Relaxed structures from a DFT study of the aqueous cleavage of the Ti-N bond of Ti(OH)3-NH2 (a cluster model of the oxidised surface of a nitride of Ti) by F⁻; 3 further explicit waters

They can include metastable forms and fragments. Learned potentials proposed many of the starting structures.

The reactants' complex (1 F, 11 H, 1 N, 6 O and 1 Ti atoms, charge -1, singlet), relaxed in B3LYP-D4 in a continuum of water:
20
pbc="F F F"
O -0.904 1.534 0.479
Ti -1.155 -0.284 -0.045
O 0.03 -1.762 0.19
O -2.621 -0.66 -0.728
N -1.812 -0.656 2.035
F 2.208 0.878 -1.814
O -0.18 0.212 -1.889
O 2.709 -1.279 -0.334
O 1.685 2.479 0.245
H -1.583 2.195 0.274
H -0.268 -2.663 -0.004
H 2.607 -0.473 -0.897
H -1.052 -0.483 2.699
H -2.117 -1.621 2.181
H -0.26 -0.47 -2.573
H 0.812 0.49 -1.873
H 0.75 2.202 0.384
H 1.777 -1.514 -0.114
H 1.962 1.927 -0.527
H -2.589 -0.051 2.312

The products' complex (1 F, 11 H, 1 N, 6 O and 1 Ti atoms, charge -1, singlet), relaxed in B3LYP-D4 in a continuum of water:
20
pbc="F F F"
O 0.776 -0.455 0.143
Ti -0.78 -1.273 -0.433
O -1.646 -0.141 -1.676
O -0.432 -2.756 -1.118
N 3.211 -1.67 0.044
F -1.908 -1.506 1.05
O 0.041 2.042 1.022
O -1.916 0.829 2.619
O -1.624 2.518 -1.178
H 1.688 -0.892 0.108
H -1.928 -0.446 -2.551
H 0.425 1.178 0.732
H 3.363 -2.136 -0.855
H 3.297 -2.392 0.763
H -0.511 2.315 0.254
H -1.991 -0.021 2.145
H 3.998 -1.03 0.177
H -1.23 1.316 2.105
H -1.179 2.962 -1.915
H -1.653 1.558 -1.435

An intermediate (1 F, 11 H, 1 N, 6 O and 1 Ti atoms, charge -1, singlet), relaxed in B3LYP-D4 in a continuum of water:
20
pbc="F F F"
O 1.088 -0.423 1.464
Ti -0.217 -1.458 0.425
O -1.37 -0.934 -1.025
O -0.055 -3.114 0.573
N 1.417 -1.244 -1.081
F -1.554 -1.004 1.726
O 1.408 1.951 0.259
O -1.046 1.802 -1.063
O -2.371 1.609 1.434
H 0.834 -0.283 2.388
H -1.367 -1.433 -1.854
H 1.338 1.075 0.735
H 2.32 -1.555 -0.716
H 1.531 -0.267 -1.361
H 2.203 1.877 -0.29
H -1.171 0.827 -1.169
H 1.238 -1.778 -1.935
H -0.143 1.889 -0.68
H -1.959 1.785 0.559
H -2.123 0.678 1.612
